Relaxed structures: CdS0.25Se0.3125Te0.4375/GaSb on GaSb(110)

Each layer is strained to the substrate's lattice, and an alloy is one quasirandom cell.

Bulk CdS0.25Se0.3125Te0.4375, strained in its (110) plane (16 Cd, 4 S, 5 Se and 7 Te atoms), relaxed in r2SCAN+rVV10:
32
Lattice="8.6394 0 0 0 12.218 0 0 0 8.9837" pbc="T T T"
Cd 4.452 0.2 1.126
Se 2.266 4.511 1.138
Se 6.383 4.507 1.132
Cd 0.006 5.852 1.118
Cd 4.33 6.174 1.061
Te 2.23 10.721 1.131
S 6.374 10.73 1.123
Cd 8.475 12.149 1.211
Cd 6.364 9.27 3.198
S 4.369 1.529 3.327
Se 8.598 1.574 3.303
Cd 2.25 2.941 3.267
Se 4.385 7.538 3.336
Te 8.585 7.566 3.321
Cd 6.392 3.073 3.363
Cd 2.276 9.084 3.376
Cd 8.629 0.116 5.506
Cd 4.344 0.35 5.613
Te 2.242 4.508 5.604
Se 6.366 4.503 5.6
Cd 8.523 5.994 5.619
Te 2.244 10.723 5.618
Te 6.402 10.688 5.612
Cd 4.411 6.29 5.688
S 4.376 1.52 7.903
Te 8.603 1.54 7.908
Cd 6.328 3.139 7.859
S 4.382 7.587 7.905
Te 8.591 7.576 7.909
Cd 2.312 9.067 7.867
Cd 2.328 3.006 7.965
Cd 6.337 9.245 8.03

A superlattice of the two layers (32 Cd, 32 Ga, 8 S, 32 Sb, 10 Se and 14 Te atoms), relaxed in r2SCAN:
128
Lattice="8.6394 0 0 0 12.218 0 0 0 35.2463" pbc="T T T"
Cd 0.006 5.898 0.958
S 6.446 10.557 1.025
Se 2.189 4.36 1.061
Se 6.454 4.371 1.058
Cd 4.319 5.995 1.071
Te 2.18 10.592 1.124
Cd 8.473 12.161 1.085
Cd 4.471 0.028 1.167
Cd 6.384 9.066 3.112
Cd 2.231 2.752 3.203
Se 8.589 1.392 3.317
Cd 6.405 2.905 3.314
Te 8.582 7.359 3.336
Cd 2.271 8.863 3.328
S 4.37 1.369 3.364
Se 4.398 7.343 3.367
Te 2.251 4.325 5.548
Te 6.39 10.494 5.539
Cd 8.624 12.126 5.502
Cd 4.348 0.173 5.638
Se 6.358 4.315 5.575
Cd 8.523 5.786 5.635
Te 2.253 10.534 5.564
Cd 4.413 6.114 5.723
Cd 6.341 2.948 7.837
Cd 2.304 8.9 7.828
S 4.374 1.344 7.914
Te 8.608 1.341 7.895
Cd 2.321 2.828 7.911
S 4.375 7.416 7.922
Te 8.593 7.39 7.909
Cd 6.343 9.064 7.968
Cd 4.446 0.001 10.111
Se 2.26 4.328 10.076
Se 6.391 4.329 10.091
Cd 0.008 5.689 10.123
Cd 4.328 5.987 10.055
Te 2.226 10.52 10.105
S 6.38 10.541 10.054
Cd 8.479 11.963 10.193
Cd 6.363 9.073 12.117
Cd 2.248 2.741 12.185
S 4.369 1.341 12.306
Se 8.593 1.383 12.285
Cd 6.388 2.891 12.315
Se 4.39 7.339 12.341
Cd 2.276 8.879 12.35
Te 8.579 7.367 12.352
Te 2.252 4.284 14.534
Te 6.388 10.513 14.513
Cd 8.635 12.124 14.483
Cd 4.332 0.172 14.612
Se 6.357 4.283 14.578
Cd 8.53 5.744 14.638
Te 2.254 10.531 14.588
Cd 4.4 6.072 14.701
S 4.339 1.361 16.947
Te 8.625 1.414 16.861
Cd 6.315 3.022 16.925
S 4.338 7.427 16.932
Te 8.632 7.465 16.859
Cd 6.324 9.083 16.944
Cd 2.33 2.957 17.007
Cd 2.327 9.05 16.971
Ga 4.324 0.164 19.017
Ga 4.324 6.286 19.036
Ga 8.635 0.035 19.119
Sb 2.201 4.735 19.1
Sb 6.439 4.731 19.08
Sb 2.2 10.826 19.075
Sb 6.439 10.821 19.078
Ga 8.637 6.157 19.151
Sb 0.003 1.716 21.18
Sb 4.318 1.71 21.182
Ga 6.465 3.237 21.24
Sb 0.002 7.84 21.198
Sb 4.318 7.835 21.192
Ga 2.176 3.247 21.262
Ga 2.174 9.367 21.256
Ga 6.466 9.36 21.261
Ga 4.32 0.171 23.349
Ga 4.32 6.277 23.346
Ga -0.001 0.201 23.358
Sb 2.151 4.764 23.417
Sb 6.488 4.764 23.394
Ga 0 6.307 23.359
Sb 2.151 10.88 23.409
Sb 6.488 10.878 23.416
Sb 4.322 1.712 25.512
Sb 8.637 1.716 25.529
Sb 4.321 7.817 25.511
Sb 8.637 7.82 25.529
Ga 2.16 3.237 25.575
Ga 6.478 3.243 25.554
Ga 2.16 9.343 25.555
Ga 6.479 9.35 25.576
Ga 0 0.185 27.684
Ga 4.32 0.194 27.681
Sb 2.164 4.764 27.731
Sb 6.475 4.761 27.718
Ga 4.321 6.296 27.679
Ga 8.638 6.282 27.676
Sb 2.163 10.881 27.703
Sb 6.476 10.878 27.737
Sb 0.004 1.713 29.843
Sb 0.004 7.823 29.821
Sb 4.317 7.822 29.841
Sb 4.316 1.708 29.854
Ga 2.162 3.247 29.905
Ga 6.477 3.231 29.885
Ga 6.48 9.342 29.902
Ga 2.161 9.353 29.859
Ga 4.323 0.174 32.008
Ga 8.637 0.196 32.001
Sb 6.483 4.789 32.029
Ga 4.326 6.31 32.006
Ga 8.633 6.323 31.984
Sb 2.155 10.877 32.022
Sb 2.157 4.785 32.072
Sb 6.485 10.875 32.071
Ga 6.474 3.175 34.123
Ga 2.162 9.236 34.092
Sb 4.343 1.658 34.179
Sb 8.623 1.67 34.174
Ga 2.173 3.137 34.158
Sb 4.334 7.771 34.195
Sb 8.619 7.775 34.171
Ga 6.47 9.32 34.229
